Relaxed surfaces of ScNi2Sn (Fm-3m)

Miller indices refer to the conventional cell with roughly a = 6.2 Å. A slab's termination, or an adsorbate's site, needn't be the most stable one. Unless it was free, the lattice is the bulk crystal's, which may come from another functional.

A (110) slab (8 Ni, 4 Sc and 4 Sn atoms), relaxed in RPBE:
16
Lattice="4.4743 0 0 0 6.3276 0 0 0 21.6114" pbc="T T F"
Sn 0 3.164 7.333
Sc 0 0 7.362
Ni 2.237 1.707 7.641
Ni 2.237 4.62 7.641
Ni 0 1.505 9.524
Ni 0 4.823 9.524
Sn 2.237 0 9.7
Sc 2.237 3.164 9.76
Sc 0 0 11.852
Sn 0 3.164 11.912
Ni 2.237 1.659 12.088
Ni 2.237 4.669 12.088
Ni 0 1.457 13.971
Ni 0 4.871 13.971
Sc 2.237 3.164 14.249
Sn 2.237 0 14.278

A (110) slab with CO added as an adsorbate (1 C, 16 Ni, 1 O, 8 Sc and 8 Sn atoms), relaxed in RPBE with the first 16 atoms held:
34
Lattice="4.4743 6.3276 0 -4.4743 6.3276 0 0 0 21.6114" pbc="T T F"
Sc 0 0 6.112
Sn 0 3.164 6.083
Sc 0 6.328 6.112
Sn 0 9.491 6.083
Ni -2.237 4.62 6.391
Ni 2.237 4.62 6.391
Ni -2.237 8.035 6.391
Ni 2.237 8.035 6.391
Ni 0 1.505 8.274
Ni 0 4.823 8.274
Ni 0 7.833 8.274
Ni 0 11.15 8.274
Sn -2.237 6.328 8.45
Sn 2.237 6.328 8.45
Sc -2.237 3.164 8.51
Sc 2.237 3.164 8.51
Sc -0.004 0.009 10.596
Sn 0.004 3.164 10.636
Sc -0.004 6.319 10.596
Sn -0.008 9.491 10.687
Ni -2.228 4.663 10.799
Ni 2.246 7.992 10.799
Ni 2.216 4.624 10.912
Ni -2.258 8.031 10.912
Ni -0.029 7.74 12.713
Ni -0.029 11.243 12.713
Ni -0.042 1.44 12.84
Ni -0.042 4.888 12.84
Sn -2.263 6.304 12.982
Sn 2.211 6.351 12.982
Sc 2.212 9.491 13.019
Sc -2.149 9.491 13.155
C -0.088 3.164 13.814
O 0.835 3.164 14.702

A (110) slab with CO added as an adsorbate (1 C, 16 Ni, 1 O, 8 Sc and 8 Sn atoms), relaxed in RPBE with the first 16 atoms held:
34
Lattice="4.4743 6.3276 0 -4.4743 6.3276 0 0 0 21.6114" pbc="T T F"
Sc 0 0 6.112
Sn 0 3.164 6.083
Sc 0 6.328 6.112
Sn 0 9.491 6.083
Ni -2.237 4.62 6.391
Ni 2.237 4.62 6.391
Ni -2.237 8.035 6.391
Ni 2.237 8.035 6.391
Ni 0 1.505 8.274
Ni 0 4.823 8.274
Ni 0 7.833 8.274
Ni 0 11.15 8.274
Sn -2.237 6.328 8.45
Sn 2.237 6.328 8.45
Sc -2.237 3.164 8.51
Sc 2.237 3.164 8.51
Sc 0.001 0.025 10.585
Sn 0.001 3.177 10.646
Sc 0.001 6.355 10.629
Sn 0.001 9.496 10.658
Ni -2.234 4.678 10.821
Ni 2.235 4.678 10.821
Ni -2.216 8.025 10.894
Ni 2.218 8.025 10.893
Ni 0.003 1.466 12.713
Ni 0.003 4.862 12.708
Ni 0.003 11.248 12.664
Sc -2.181 3.207 13.013
Sc 2.184 3.208 13.013
Sn -2.228 6.328 12.998
Sn 2.234 6.329 12.998
Ni 0.003 7.958 13.005
C -0.003 8.56 14.654
O -0.007 8.85 15.792

A (110) slab with CO added as an adsorbate (1 C, 16 Ni, 1 O, 8 Sc and 8 Sn atoms), relaxed in RPBE with the first 16 atoms held:
34
Lattice="4.4743 6.3276 0 -4.4743 6.3276 0 0 0 21.6114" pbc="T T F"
Sc 0 0 6.112
Sn 0 3.164 6.083
Sc 0 6.328 6.112
Sn 0 9.491 6.083
Ni -2.237 4.62 6.391
Ni 2.237 4.62 6.391
Ni -2.237 8.035 6.391
Ni 2.237 8.035 6.391
Ni 0 1.505 8.274
Ni 0 4.823 8.274
Ni 0 7.833 8.274
Ni 0 11.15 8.274
Sn -2.237 6.328 8.45
Sn 2.237 6.328 8.45
Sc -2.237 3.164 8.51
Sc 2.237 3.164 8.51
Sn 0 9.491 10.531
Sn 0 3.164 10.643
Sc 0 6.353 10.628
Sc 0 12.63 10.628
Ni -2.245 4.63 10.914
Ni 2.245 4.634 10.908
Ni -2.229 8.022 10.908
Ni 2.23 8.026 10.914
Ni 0.001 1.388 12.73
Ni 0.001 4.94 12.73
Ni -0.003 8.157 12.836
Ni -0.003 10.825 12.836
Sn -2.236 6.328 13.032
Sn 2.238 6.328 13.032
Sc -2.033 3.164 13.085
Sc 2.036 3.164 13.08
C 0.007 9.491 14.208
O 0.036 9.491 15.411
